Relaxed structures from a DFT study of the reaction O-Sn(NMe2)3* + H2O + H2O → O-Sn(NMe2)2(OH)* + HNMe2 + H2O (co-reactant's ligand exchange; following O-H* + Sn(NMe2)4 → O-Sn(NMe2)3* + HNMe2; the grafted Sn is bonded to one O of the surface) on α-cristobalite SiO2(101) with 4.9 single silanols per nm²

They can include metastable forms and reference structures, such as a clean host or a free molecule. Learned potentials proposed many of the starting structures, and made any amorphous part.

A slab (C6H37N3O66Si32Sn), relaxed in r2SCAN+rVV10 with the first 40 atoms held:
145
Lattice="12.8567 0 0 -2.0524 12.6918 0 0 0 27.5" pbc="T T F"
H 7.08 2.814 6
H 3.353 5.987 6
H -0.375 9.16 6
H 8.755 12.333 6
H 1.73 0.184 6.474
H 10.859 3.357 6.474
H 7.132 6.53 6.474
H 3.405 9.703 6.474
O 5.86 1.102 7.332
O 2.133 4.275 7.332
O 11.262 7.448 7.332
O 7.535 10.621 7.332
Si 6.589 2.542 7.355
Si 2.862 5.715 7.355
Si -0.866 8.888 7.355
Si 8.264 12.061 7.355
Si 2.254 0.295 7.843
O 9.267 0.518 7.773
Si 11.383 3.467 7.843
O 5.539 3.691 7.773
Si 7.656 6.64 7.843
O 1.812 6.864 7.773
Si 3.929 9.813 7.843
O 10.941 10.037 7.773
O 0 2.816 7.898
O 9.129 5.989 7.898
O 5.402 9.162 7.898
O 1.675 12.335 7.898
Si 5.232 0.017 8.345
O 2.383 1.84 8.29
Si 1.505 3.19 8.345
O 11.512 5.013 8.29
Si 10.634 6.363 8.345
O 7.785 8.186 8.29
Si 6.907 9.536 8.345
O 4.058 11.358 8.29
O 7.806 2.577 8.414
O 4.078 5.75 8.414
O 0.351 8.923 8.414
O 9.481 12.096 8.414
Si 5.367 4.89 8.844
Si 10.778 11.238 8.846
Si 9.108 1.721 8.857
O 10.407 2.681 8.863
O 6.682 5.833 8.87
Si 1.656 8.066 8.853
O 2.955 9.023 8.863
O -0.775 12.191 8.865
O 5.258 0.648 9.835
O 1.526 3.867 9.803
O 10.656 6.966 9.844
O 6.951 10.16 9.83
O 5.06 4.308 10.319
O 10.556 10.642 10.329
O 8.959 1.175 10.371
O 1.515 7.491 10.358
O 0.209 2.103 11.213
O 1.843 11.595 11.213
Si 4.659 0.326 11.302
Si 0.941 3.547 11.262
O 9.305 5.271 11.331
Si 10.069 6.701 11.321
O 5.658 8.379 11.255
Si 6.348 9.849 11.291
O 3.618 1.487 11.73
O -0.115 4.694 11.686
O 9.044 7.879 11.715
O 5.274 10.99 11.662
O 7.148 3.754 11.776
Si 5.667 4.397 11.807
Si -1.73 10.811 11.831
Si 9.452 1.316 11.911
Si 2.04 7.676 11.881
O -0.262 10.161 11.959
O 10.954 0.765 12.117
O 3.519 7.061 12.107
O -1.603 12.372 12.232
O 2.153 3.6 12.316
Si 8.602 4.196 12.316
O 5.862 5.936 12.287
O 2.114 9.222 12.328
O 5.848 0.31 12.398
Si 12.515 1.082 12.352
O 9.499 2.866 12.402
O 11.274 6.733 12.402
Si 5.081 7.358 12.376
O 7.527 9.9 12.392
Si 1.252 10.598 12.352
O 8.444 0.45 12.818
Si 3.386 2.674 12.808
Si -0.263 5.876 12.778
O 1.013 6.861 12.831
Si 8.838 9.056 12.819
O 10.13 10.032 12.84
Si 5.116 12.144 12.796
O 4.726 3.598 12.851
O -0.086 1.765 13.812
O 8.451 4.844 13.818
O 1.342 11.339 13.761
H 7.716 5.468 13.88
O 5.313 7.982 13.857
H 0.851 1.849 14.066
H 6.21 8.247 14.103
O 2.881 2.141 14.241
O -0.475 5.261 14.274
O 8.502 8.441 14.274
O 5.005 11.528 14.277
H -0.479 4.301 14.353
H 4.331 10.86 14.548
H -1.427 11.653 14.623
H 9.144 7.827 14.71
H 3.314 1.453 14.842
H -0.734 9.227 14.823
H 2.086 8.48 14.873
H 9.552 5.804 15.003
H 5.831 0.627 15.148
H 10.936 6.362 15.223
O 10.01 6.545 15.435
H 3.672 8.018 15.483
C 2.788 8.62 15.698
Sn 1.567 11.278 15.732
C -1.36 11.71 15.713
N 3.188 10.03 15.801
H 5.302 2.163 15.853
C -0.735 9.401 15.909
H 0.932 0.05 15.979
C 5.324 1.077 15.998
N 3.946 0.583 16.104
H 10.508 11.476 16.12
H 11.109 9.189 16.269
N -0.377 10.778 16.275
H -0.053 8.691 16.381
H 2.327 8.249 16.624
H 5.008 9.625 16.731
H 5.912 0.87 16.901
C 4.106 10.214 16.927
H 4.408 11.259 17.004
H 3.211 2.225 17.176
C 3.302 1.14 17.292
H 2.3 0.732 17.428
H 3.678 9.89 17.882
H 0.368 10.782 17.902
H 3.881 0.949 18.206
O 1.287 10.742 18.288
H 1.315 11.341 19.037

A slab (C6H37N3O66Si32Sn), relaxed in r2SCAN+rVV10 with the first 40 atoms held:
145
Lattice="12.8567 0 0 -2.0524 12.6918 0 0 0 27.5" pbc="T T F"
H 7.08 2.814 6
H 3.353 5.987 6
H -0.375 9.16 6
H 8.755 12.333 6
H 1.73 0.184 6.474
H 10.859 3.357 6.474
H 7.132 6.53 6.474
H 3.405 9.703 6.474
O 5.86 1.102 7.332
O 2.133 4.275 7.332
O 11.262 7.448 7.332
O 7.535 10.621 7.332
Si 6.589 2.542 7.355
Si 2.862 5.715 7.355
Si -0.866 8.888 7.355
Si 8.264 12.061 7.355
Si 2.254 0.295 7.843
O 9.267 0.518 7.773
Si 11.383 3.467 7.843
O 5.539 3.691 7.773
Si 7.656 6.64 7.843
O 1.812 6.864 7.773
Si 3.929 9.813 7.843
O 10.941 10.037 7.773
O 0 2.816 7.898
O 9.129 5.989 7.898
O 5.402 9.162 7.898
O 1.675 12.335 7.898
Si 5.232 0.017 8.345
O 2.383 1.84 8.29
Si 1.505 3.19 8.345
O 11.512 5.013 8.29
Si 10.634 6.363 8.345
O 7.785 8.186 8.29
Si 6.907 9.536 8.345
O 4.058 11.358 8.29
O 7.806 2.577 8.414
O 4.078 5.75 8.414
O 0.351 8.923 8.414
O 9.481 12.096 8.414
Si 10.777 11.238 8.845
Si 9.108 1.721 8.852
O 10.407 2.679 8.863
Si 5.376 4.888 8.854
O 6.679 5.845 8.865
Si 1.652 8.066 8.855
O 2.954 9.02 8.863
O -0.776 12.191 8.865
O 5.226 0.643 9.838
O 1.523 3.869 9.801
O 10.666 7.005 9.825
O 6.93 10.173 9.825
O 5.181 4.289 10.345
O 10.548 10.645 10.33
O 8.948 1.156 10.358
O 1.477 7.508 10.365
O 0.098 2.189 11.216
Si 0.864 3.617 11.241
O 9.182 5.362 11.231
Si 4.584 0.411 11.305
Si 9.984 6.769 11.259
O 5.463 8.534 11.255
Si 6.255 9.949 11.269
O 1.726 11.699 11.287
O -0.173 4.811 11.582
O 8.976 7.984 11.59
O 5.253 11.168 11.589
O 3.585 1.629 11.671
Si 11.055 10.864 11.848
Si 9.415 1.382 11.893
Si 5.651 4.515 11.879
Si 1.93 7.73 11.905
O 7.129 3.918 12.137
O -0.345 10.218 12.062
O 10.892 0.795 12.171
O 5.771 6.09 12.203
O 3.399 7.121 12.188
O -1.665 12.436 12.197
O 9.52 2.953 12.263
O 2.038 3.67 12.34
O 2.022 9.286 12.315
O 5.764 0.408 12.415
Si 12.453 1.143 12.355
Si 8.669 4.318 12.366
O 11.132 6.779 12.403
Si 4.96 7.472 12.376
O 7.421 9.954 12.392
Si 1.176 10.668 12.419
Si -0.392 5.923 12.737
Si 8.747 9.103 12.739
O 8.361 0.604 12.832
Si 3.318 2.777 12.788
O 0.868 6.931 12.841
O 10.008 10.112 12.836
Si 5.058 12.267 12.769
O 4.617 3.752 12.863
O -0.101 1.808 13.815
O 8.887 5.019 13.829
O 1.304 11.355 13.849
O 5.234 8.085 13.858
H 0.846 1.883 14.038
H 6.155 8.275 14.083
O 2.834 2.178 14.202
H 9.797 4.985 14.157
O -0.717 5.187 14.159
H 8.683 7.431 14.222
O 8.442 8.363 14.163
O 4.963 11.581 14.224
H -0.359 4.299 14.276
H 4.274 10.918 14.455
H -1.235 11.823 14.518
H 3.313 1.512 14.81
H 1.872 8.622 14.822
H -0.658 9.368 14.828
H 5.861 0.692 15.149
H 3.474 8.03 15.261
C 2.648 8.663 15.587
C -1.315 11.874 15.605
H 5.357 2.247 15.83
N 3.133 10.038 15.755
Sn 1.579 11.378 15.832
H 0.948 0.21 15.907
C -0.77 9.557 15.904
H 10.506 11.644 15.878
C 5.346 1.162 15.983
N 3.951 0.708 16.055
H 11.037 9.378 16.158
N -0.414 10.933 16.287
H 5.053 9.544 16.391
H 2.242 8.246 16.522
H -0.16 8.84 16.457
C 4.178 10.084 16.767
H 5.9 0.946 16.906
H 3.198 2.401 17.025
H 4.483 11.11 16.973
C 3.291 1.325 17.208
H 2.287 0.921 17.35
H 3.894 9.593 17.714
H -0.668 11.013 17.878
H 3.852 1.174 18.136
O 1.863 11.277 18.249
H 2.398 10.547 18.569
H 0.963 11.205 18.691
O -0.606 10.995 18.907
H -1.156 11.706 19.243

A slab (C6H37N3O66Si32Sn), relaxed in r2SCAN+rVV10 with the first 40 atoms held:
145
Lattice="12.8567 0 0 -2.0524 12.6918 0 0 0 27.5" pbc="T T F"
H 7.08 2.814 6
H 3.353 5.987 6
H -0.375 9.16 6
H 8.755 12.333 6
H 1.73 0.184 6.474
H 10.859 3.357 6.474
H 7.132 6.53 6.474
H 3.405 9.703 6.474
O 5.86 1.102 7.332
O 2.133 4.275 7.332
O 11.262 7.448 7.332
O 7.535 10.621 7.332
Si 6.589 2.542 7.355
Si 2.862 5.715 7.355
Si -0.866 8.888 7.355
Si 8.264 12.061 7.355
Si 2.254 0.295 7.843
O 9.267 0.518 7.773
Si 11.383 3.467 7.843
O 5.539 3.691 7.773
Si 7.656 6.64 7.843
O 1.812 6.864 7.773
Si 3.929 9.813 7.843
O 10.941 10.037 7.773
O 0 2.816 7.898
O 9.129 5.989 7.898
O 5.402 9.162 7.898
O 1.675 12.335 7.898
Si 5.232 0.017 8.345
O 2.383 1.84 8.29
Si 1.505 3.19 8.345
O 11.512 5.013 8.29
Si 10.634 6.363 8.345
O 7.785 8.186 8.29
Si 6.907 9.536 8.345
O 4.058 11.358 8.29
O 7.806 2.577 8.414
O 4.078 5.75 8.414
O 0.351 8.923 8.414
O 9.481 12.096 8.414
Si 5.369 4.886 8.85
Si 10.778 11.24 8.844
Si 9.108 1.72 8.854
O 10.406 2.681 8.862
O 6.68 5.837 8.868
Si 1.656 8.067 8.852
O 2.955 9.023 8.864
O -0.775 12.191 8.865
O 5.253 0.657 9.832
O 1.532 3.875 9.798
O 6.946 10.171 9.826
O 10.646 6.955 9.851
O 5.1 4.281 10.322
O 10.557 10.657 10.333
O 8.957 1.143 10.354
O 1.502 7.505 10.363
O 0.146 2.161 11.201
Si 0.912 3.586 11.246
O 1.803 11.646 11.219
Si 4.637 0.371 11.298
Si 10.037 6.749 11.329
O 5.601 8.447 11.258
Si 6.318 9.899 11.284
O 9.246 5.347 11.417
O -0.127 4.764 11.636
O 5.264 11.066 11.634
O 3.606 1.549 11.707
O 9.057 7.978 11.682
Si 5.674 4.43 11.827
Si -1.742 10.865 11.834
Si 9.444 1.341 11.888
O 7.141 3.766 11.887
Si 2.021 7.714 11.885
O -0.285 10.198 11.992
O 10.935 0.759 12.125
O 3.49 7.1 12.131
O 5.838 5.989 12.206
O -1.595 12.432 12.208
Si 12.487 1.122 12.34
O 9.533 2.9 12.3
O 2.1 3.628 12.327
O 2.092 9.265 12.317
O 5.814 0.352 12.407
Si 8.604 4.222 12.399
O 11.243 6.784 12.421
Si 5.06 7.392 12.367
O 7.493 9.954 12.394
Si 1.233 10.641 12.357
Si -0.285 5.923 12.744
O 8.416 0.521 12.819
Si 3.362 2.725 12.796
O 0.983 6.909 12.841
Si 8.819 9.132 12.797
Si 5.1 12.202 12.784
O 4.68 3.669 12.859
O 10.095 10.126 12.853
O -0.104 1.812 13.799
O 1.341 11.376 13.769
O 8.453 4.739 13.917
O 5.308 7.994 13.856
H 0.837 1.882 14.045
H 6.227 8.135 14.121
O 2.859 2.167 14.225
O -0.521 5.242 14.224
H -0.466 4.278 14.255
O 8.503 8.491 14.254
O 5.003 11.569 14.261
H 9.071 5.349 14.351
H 4.337 10.894 14.525
H 9.13 7.846 14.62
H -1.376 11.76 14.61
H 3.32 1.496 14.818
H -0.723 9.324 14.801
H 2.076 8.535 14.866
H 10.984 6.042 15.028
H 5.868 0.651 15.143
O 10.135 6.44 15.321
H 3.662 8.061 15.464
C 2.78 8.663 15.691
Sn 1.581 11.337 15.732
C -1.338 11.801 15.702
H 5.338 2.21 15.796
N 3.183 10.07 15.808
C -0.736 9.488 15.889
H 0.951 0.135 15.991
C 5.358 1.129 15.976
N 3.98 0.638 16.096
H 10.518 11.564 16.078
H 11.099 9.283 16.229
H 10.043 6.22 16.252
N -0.372 10.857 16.276
H -0.066 8.767 16.362
H 2.321 8.281 16.614
H 5.001 9.652 16.734
H 5.942 0.95 16.888
C 4.103 10.247 16.931
H 4.412 11.29 17.008
H 3.256 2.305 17.131
C 3.339 1.222 17.271
H 2.334 0.824 17.413
H 3.674 9.927 17.888
H 0.364 10.869 17.896
H 3.916 1.048 18.19
O 1.271 10.829 18.313
H 1.292 11.489 19.01

A slab (C6H37N3O66Si32Sn), relaxed in r2SCAN+rVV10 with the first 40 atoms held:
145
Lattice="12.8567 0 0 -2.0524 12.6918 0 0 0 27.5" pbc="T T F"
H 7.08 2.814 6
H 3.353 5.987 6
H -0.375 9.16 6
H 8.755 12.333 6
H 1.73 0.184 6.474
H 10.859 3.357 6.474
H 7.132 6.53 6.474
H 3.405 9.703 6.474
O 5.86 1.102 7.332
O 2.133 4.275 7.332
O 11.262 7.448 7.332
O 7.535 10.621 7.332
Si 6.589 2.542 7.355
Si 2.862 5.715 7.355
Si -0.866 8.888 7.355
Si 8.264 12.061 7.355
Si 2.254 0.294 7.843
O 9.266 0.518 7.774
Si 11.383 3.467 7.843
O 5.539 3.691 7.774
Si 7.656 6.64 7.843
O 1.812 6.864 7.774
Si 3.929 9.813 7.843
O 10.942 10.037 7.774
O 0 2.816 7.898
O 9.129 5.989 7.898
O 5.402 9.162 7.898
O 1.675 12.335 7.898
Si 5.232 0.017 8.345
O 2.383 1.84 8.29
Si 1.505 3.19 8.345
O 11.512 5.013 8.29
Si 10.634 6.363 8.345
O 7.785 8.186 8.29
Si 6.907 9.536 8.345
O 4.058 11.358 8.29
O 7.806 2.577 8.414
O 4.078 5.75 8.414
O 0.351 8.923 8.414
O 9.48 12.096 8.414
Si 10.776 11.24 8.843
Si 9.107 1.721 8.857
O 10.409 2.677 8.864
Si 5.371 4.889 8.852
O 6.68 5.839 8.867
Si 1.652 8.067 8.852
O 2.955 9.02 8.864
O -0.774 12.189 8.866
O 5.254 0.653 9.833
O 1.538 3.859 9.804
O 10.68 6.964 9.842
O 6.95 10.139 9.844
O 5.122 4.306 10.338
O 10.525 10.669 10.329
O 8.94 1.17 10.368
O 1.471 7.508 10.36
O 0.143 2.13 11.2
Si 0.899 3.563 11.243
O 5.534 8.424 11.247
O 1.792 11.625 11.19
Si 4.623 0.352 11.291
O 9.21 5.316 11.281
Si 10.029 6.713 11.294
Si 6.31 9.847 11.294
O -0.149 4.739 11.604
O 9.038 7.939 11.627
O 5.284 11.041 11.646
O 3.599 1.531 11.705
Si 11.076 10.85 11.834
Si 9.418 1.35 11.907
Si 5.658 4.451 11.857
Si 1.959 7.698 11.891
O -0.319 10.182 11.947
O 7.133 3.813 11.969
O 10.909 0.766 12.13
O 3.424 7.067 12.125
O -1.631 12.409 12.245
Si 12.465 1.111 12.348
O 2.079 3.6 12.334
O 5.793 6.006 12.28
O 2.05 9.25 12.331
Si 1.191 10.626 12.318
O 5.796 0.313 12.405
O 9.5 2.902 12.358
Si 8.631 4.263 12.376
O 11.183 6.688 12.432
Si 4.98 7.399 12.377
O 7.451 9.817 12.442
O 8.392 0.513 12.831
Si 3.349 2.707 12.796
Si -0.322 5.864 12.751
O 0.912 6.9 12.836
Si 8.829 9.043 12.798
O 10.06 10.097 12.836
Si 5.089 12.18 12.783
O 4.66 3.66 12.856
O 1.259 11.406 13.714
O -0.142 1.814 13.803
O 8.732 4.895 13.867
O 5.16 8.054 13.856
H 8.588 5.84 13.989
H 0.792 1.9 14.065
H 6.055 8.284 14.131
O 2.873 2.141 14.229
H -0.606 4.164 14.167
O -0.422 5.112 14.202
O 8.662 8.313 14.229
O 4.969 11.534 14.262
H 4.336 10.816 14.455
H 3.38 1.497 14.812
H 9.458 8.366 14.825
H -1.279 11.945 14.759
H 1.781 8.521 14.902
H 6.002 0.588 15.321
H 3.344 7.938 15.47
Sn 1.527 11.353 15.642
O 10.824 8.495 15.742
C 2.506 8.595 15.715
H -1.354 9.187 15.66
H -0.508 5.837 15.812
N 3.005 9.971 15.836
C -1.433 11.688 15.808
H 5.445 2.159 15.923
H 10.474 11.147 15.884
N 4.032 0.622 16.085
C 5.424 1.077 16.101
H 11.297 7.706 16.081
N -0.345 10.833 16.287
H -1.541 12.62 16.381
O -0.625 6.336 16.646
H 2.028 8.23 16.635
H 4.813 9.458 16.739
C 3.951 10.103 16.94
H 4.318 11.128 17.009
H 5.911 0.887 17.067
H 3.29 2.28 17.125
H 2.248 0.859 17.191
C 3.286 1.189 17.211
H 11.712 5.759 17.21
C -0.472 10.533 17.711
H 3.533 9.804 17.912
H -1.408 9.99 17.882
H 0.347 9.887 18.038
H 3.722 0.925 18.184
H -0.485 11.431 18.346

A slab (C6H33N3O64Si32Sn), relaxed in r2SCAN+rVV10 with the first 40 atoms held:
139
Lattice="12.8567 0 0 -2.0524 12.6918 0 0 0 27.5" pbc="T T F"
H 7.08 2.814 6
H 3.353 5.987 6
H -0.375 9.16 6
H 8.755 12.333 6
H 1.73 0.184 6.474
H 10.859 3.357 6.474
H 7.132 6.53 6.474
H 3.405 9.703 6.474
O 5.86 1.102 7.332
O 2.133 4.275 7.332
O 11.262 7.448 7.332
O 7.535 10.621 7.332
Si 6.589 2.542 7.355
Si 2.862 5.715 7.355
Si -0.866 8.888 7.355
Si 8.264 12.061 7.355
Si 2.254 0.294 7.843
O 9.266 0.518 7.774
Si 11.383 3.467 7.843
O 5.539 3.691 7.774
Si 7.656 6.64 7.843
O 1.812 6.864 7.774
Si 3.929 9.813 7.843
O 10.942 10.037 7.774
O 0 2.816 7.898
O 9.129 5.989 7.898
O 5.402 9.162 7.898
O 1.675 12.335 7.898
Si 5.232 0.017 8.345
O 2.383 1.84 8.29
Si 1.505 3.19 8.345
O 11.512 5.013 8.29
Si 10.634 6.363 8.345
O 7.785 8.186 8.29
Si 6.907 9.536 8.345
O 4.058 11.358 8.29
O 7.806 2.577 8.414
O 4.078 5.75 8.414
O 0.351 8.923 8.414
O 9.48 12.096 8.414
Si 5.371 4.89 8.849
Si 10.777 11.239 8.843
Si 9.108 1.72 8.855
O 10.407 2.678 8.864
O 6.68 5.839 8.867
Si 1.653 8.066 8.852
O 2.956 9.02 8.863
O -0.775 12.19 8.866
O 5.262 0.654 9.832
O 1.506 3.852 9.81
O 10.679 6.973 9.839
O 6.95 10.15 9.839
O 5.113 4.307 10.332
O 10.544 10.648 10.325
O 8.948 1.156 10.361
O 1.482 7.503 10.357
O 5.563 8.416 11.239
O 1.804 11.63 11.194
Si 4.634 0.358 11.292
O 0.158 2.139 11.265
Si 0.905 3.577 11.276
O 9.251 5.293 11.273
Si 10.05 6.701 11.295
Si 6.307 9.854 11.285
O 9.027 7.904 11.642
O 3.614 1.538 11.702
O -0.133 4.753 11.667
O 5.275 11.032 11.653
Si 5.677 4.44 11.84
Si -1.744 10.831 11.824
Si 9.443 1.323 11.896
O 7.154 3.798 11.909
Si 1.986 7.695 11.884
O -0.284 10.166 11.953
O 10.927 0.728 12.115
O 3.452 7.051 12.104
O -1.609 12.385 12.23
O 9.53 2.879 12.341
O 2.12 3.622 12.328
Si 8.649 4.227 12.34
O 5.83 5.995 12.271
O 2.102 9.25 12.309
Si 1.228 10.617 12.322
O 5.809 0.319 12.407
Si 12.479 1.081 12.377
O 11.2 6.717 12.43
Si 5.005 7.384 12.362
O 7.464 9.84 12.423
O 8.409 0.5 12.821
Si 3.372 2.714 12.797
Si -0.304 5.896 12.806
O 0.941 6.924 12.842
Si 8.831 9.055 12.759
O 10.094 10.056 12.822
Si 5.096 12.179 12.789
O 4.698 3.652 12.856
O 1.308 11.378 13.727
O 8.726 4.849 13.843
O 5.189 8.036 13.842
O -0.167 1.704 13.863
H 8.309 5.705 13.98
H 0.752 1.878 14.124
H 6.073 8.324 14.096
O 2.909 2.148 14.23
O 8.578 8.373 14.226
O -0.406 5.267 14.293
O 4.991 11.548 14.27
H 11.921 4.472 14.399
H 4.369 10.828 14.512
H 9.361 8.115 14.719
H 3.433 1.508 14.803
H -1.189 11.637 14.845
H 1.991 8.528 14.929
H 6.094 0.716 15.322
H 3.539 7.968 15.557
Sn 1.68 11.367 15.64
C 2.698 8.635 15.753
N 3.195 10.015 15.828
H 5.463 2.253 15.939
H 10.735 10.608 15.933
C -1.308 11.342 15.888
N 4.118 0.653 16.064
C 5.487 1.17 16.103
N -0.082 10.754 16.4
H -1.636 12.227 16.456
H 2.199 8.314 16.678
H 4.993 9.534 16.777
C 4.128 10.186 16.941
H 4.493 11.213 16.978
H 2.306 0.784 17.141
H 5.973 0.988 17.07
H 3.262 2.268 17.088
C 3.322 1.178 17.177
C -0.162 10.394 17.801
H -0.949 9.643 17.948
H 3.694 9.922 17.916
H 0.778 9.951 18.142
H 3.758 0.94 18.156
H -0.396 11.246 18.459

A slab (C4H28N2O65Si32Sn), relaxed in r2SCAN+rVV10 with the first 40 atoms held:
132
Lattice="12.8567 0 0 -2.0524 12.6918 0 0 0 27.5" pbc="T T F"
H 7.08 2.814 6
H 3.353 5.987 6
H -0.375 9.16 6
H 8.755 12.333 6
H 1.73 0.184 6.474
H 10.859 3.357 6.474
H 7.132 6.53 6.474
H 3.405 9.703 6.474
O 5.86 1.102 7.332
O 2.133 4.275 7.332
O 11.262 7.448 7.332
O 7.535 10.621 7.332
Si 6.589 2.542 7.355
Si 2.862 5.715 7.355
Si -0.866 8.888 7.355
Si 8.264 12.061 7.355
Si 2.254 0.295 7.843
O 9.267 0.518 7.773
Si 11.383 3.467 7.843
O 5.539 3.691 7.773
Si 7.656 6.64 7.843
O 1.812 6.864 7.773
Si 3.929 9.813 7.843
O 10.941 10.037 7.773
O 0 2.816 7.898
O 9.129 5.989 7.898
O 5.402 9.162 7.898
O 1.675 12.335 7.898
Si 5.232 0.017 8.345
O 2.383 1.84 8.29
Si 1.505 3.19 8.345
O 11.512 5.013 8.29
Si 10.634 6.363 8.345
O 7.785 8.186 8.29
Si 6.907 9.536 8.345
O 4.058 11.358 8.29
O 7.806 2.577 8.414
O 4.078 5.75 8.414
O 0.351 8.923 8.414
O 9.481 12.096 8.414
Si 5.378 4.891 8.849
Si 10.772 11.237 8.846
Si 9.109 1.72 8.852
O 10.408 2.679 8.863
O 6.68 5.848 8.864
Si 1.651 8.065 8.853
O 2.953 9.021 8.864
O -0.775 12.185 8.867
O 5.248 0.647 9.834
O 1.536 3.823 9.827
O 10.681 7.009 9.82
O 6.908 10.181 9.827
O 5.195 4.297 10.34
O 10.494 10.654 10.325
O 8.951 1.15 10.355
O 1.478 7.484 10.353
O 0.141 2.112 11.25
O 9.246 5.311 11.202
O 1.778 11.659 11.247
Si 4.609 0.386 11.294
Si 0.895 3.546 11.276
Si 10.019 6.732 11.256
O 5.51 8.503 11.269
Si 6.287 9.923 11.292
O -0.141 4.736 11.629
O 8.984 7.917 11.606
O 3.599 1.589 11.674
O 5.27 11.107 11.698
Si 11.065 10.802 11.828
Si 9.446 1.356 11.885
Si 5.701 4.506 11.864
Si 1.958 7.684 11.888
O -0.325 10.141 11.882
O 10.913 0.734 12.14
O 7.178 3.895 12.089
O 3.433 7.08 12.141
O 5.82 6.072 12.226
O -1.639 12.355 12.248
O 9.571 2.921 12.27
Si 8.717 4.286 12.346
O 2.049 9.244 12.294
Si 1.165 10.602 12.317
O 5.78 0.39 12.41
Si 12.472 1.062 12.375
O 2.056 3.58 12.399
O 11.177 6.743 12.387
Si 4.985 7.444 12.381
O 7.482 9.934 12.382
Si 8.777 9.045 12.75
O 8.383 0.6 12.832
Si 3.387 2.744 12.797
O 4.67 3.731 12.834
Si -0.359 5.883 12.751
O 0.914 6.878 12.833
O 10.071 10.014 12.838
Si 5.077 12.273 12.808
O 8.913 5.004 13.802
O 1.14 11.276 13.761
O -0.129 1.713 13.85
O 5.199 8.066 13.868
H 0.793 1.723 14.144
H 6.115 8.206 14.145
H 9.809 4.951 14.164
O -0.703 5.194 14.189
O 8.433 8.32 14.169
O 3.056 2.134 14.257
H 8.693 7.394 14.253
O 4.927 11.721 14.321
H -0.302 4.338 14.37
H 4.373 10.941 14.563
H 3.774 1.687 14.764
H 1.904 8.709 14.849
H 5.668 0.479 15.268
H -1.533 11.908 15.301
H 3.41 8.063 15.492
H -0.935 10.273 15.634
Sn 1.761 11.586 15.584
O 4.786 0.617 15.65
C 2.598 8.765 15.689
N 3.157 10.118 15.799
C -1.119 11.252 16.081
H 1.553 1.15 16.596
H 2.074 8.453 16.602
N 0.096 11.782 16.698
H 4.884 9.545 16.824
H 10.974 11.128 16.856
C 4.041 10.229 16.962
H 4.442 11.241 17.041
C 1.932 0.399 17.304
H 2.857 0.781 17.738
H 3.545 9.965 17.906
H 1.196 0.299 18.109

A slab (C4H28N2O65Si32Sn), relaxed in r2SCAN+rVV10 with the first 40 atoms held:
132
Lattice="12.8567 0 0 -2.0524 12.6918 0 0 0 27.5" pbc="T T F"
H 7.08 2.814 6
H 3.353 5.987 6
H -0.375 9.16 6
H 8.755 12.333 6
H 1.73 0.184 6.474
H 10.859 3.357 6.474
H 7.132 6.53 6.474
H 3.405 9.703 6.474
O 5.86 1.102 7.332
O 2.133 4.275 7.332
O 11.262 7.448 7.332
O 7.535 10.621 7.332
Si 6.589 2.542 7.355
Si 2.862 5.715 7.355
Si -0.866 8.888 7.355
Si 8.264 12.061 7.355
Si 2.254 0.295 7.843
O 9.267 0.518 7.773
Si 11.383 3.467 7.843
O 5.539 3.691 7.773
Si 7.656 6.64 7.843
O 1.812 6.864 7.773
Si 3.929 9.813 7.843
O 10.941 10.037 7.773
O 0 2.816 7.898
O 9.129 5.989 7.898
O 5.402 9.162 7.898
O 1.675 12.335 7.898
Si 5.232 0.017 8.345
O 2.383 1.84 8.29
Si 1.505 3.19 8.345
O 11.512 5.013 8.29
Si 10.634 6.363 8.345
O 7.785 8.186 8.29
Si 6.907 9.536 8.345
O 4.058 11.358 8.29
O 7.806 2.577 8.414
O 4.078 5.75 8.414
O 0.351 8.923 8.414
O 9.481 12.096 8.414
Si 5.378 4.891 8.85
Si 10.772 11.237 8.847
Si 9.109 1.72 8.852
O 10.408 2.679 8.862
O 6.679 5.848 8.863
Si 1.652 8.065 8.854
O 2.953 9.022 8.864
O -0.774 12.185 8.867
O 5.24 0.638 9.838
O 1.536 3.829 9.824
O 10.681 7.01 9.819
O 6.909 10.185 9.825
O 5.196 4.294 10.339
O 10.494 10.657 10.327
O 8.952 1.15 10.356
O 1.484 7.489 10.357
O 0.147 2.115 11.242
O 9.238 5.319 11.202
Si 4.607 0.395 11.304
Si 0.893 3.553 11.271
Si 10.015 6.738 11.256
O 5.498 8.513 11.258
Si 6.281 9.931 11.286
O 1.772 11.67 11.292
O -0.149 4.74 11.619
O 8.983 7.926 11.601
O 3.603 1.606 11.671
O 5.267 11.12 11.687
Si 11.061 10.808 11.832
Si 9.448 1.363 11.885
Si 5.699 4.512 11.863
Si 1.956 7.688 11.894
O -0.33 10.145 11.89
O 10.916 0.744 12.141
O 7.174 3.899 12.096
O 5.821 6.081 12.21
O 3.433 7.09 12.156
O -1.64 12.362 12.25
O 9.569 2.929 12.265
Si 8.714 4.293 12.347
O 2.041 9.246 12.308
Si 1.153 10.602 12.349
O 5.788 0.41 12.411
Si 12.476 1.071 12.374
O 2.054 3.597 12.393
O 11.172 6.746 12.387
Si 4.988 7.452 12.376
O 7.473 9.938 12.379
Si -0.365 5.882 12.747
Si 8.77 9.052 12.746
O 8.388 0.604 12.834
Si 3.381 2.759 12.794
O 4.664 3.747 12.837
O 0.91 6.875 12.832
O 10.061 10.023 12.84
Si 5.08 12.281 12.801
O -0.123 1.736 13.842
O 8.915 5.009 13.803
O 1.11 11.249 13.807
O 5.231 8.074 13.859
H 0.8 1.745 14.138
H 6.153 8.198 14.123
O 3.037 2.144 14.249
H 9.813 4.958 14.159
O -0.708 5.185 14.181
O 8.418 8.321 14.162
H -0.324 4.318 14.348
H 8.693 7.401 14.251
O 4.921 11.714 14.309
H 4.41 10.902 14.527
H 3.731 1.642 14.738
H 1.925 8.616 14.868
H 5.612 0.457 15.223
H 3.466 7.975 15.436
O 4.734 0.562 15.62
Sn 1.803 11.486 15.624
C 2.657 8.667 15.676
N 3.209 10.023 15.783
H 0.857 0.264 16.072
H -1.327 10.451 16.091
H 2.178 8.335 16.607
H 2.271 1.048 16.817
H 4.967 9.448 16.752
C 1.585 0.203 16.894
C 4.127 10.129 16.92
C -0.631 10.484 16.942
N 0.267 11.634 16.912
H -0.063 9.551 16.957
H 4.527 11.142 16.994
H 1.032 0.305 17.835
H 3.659 9.86 17.876
H -1.228 10.522 17.86
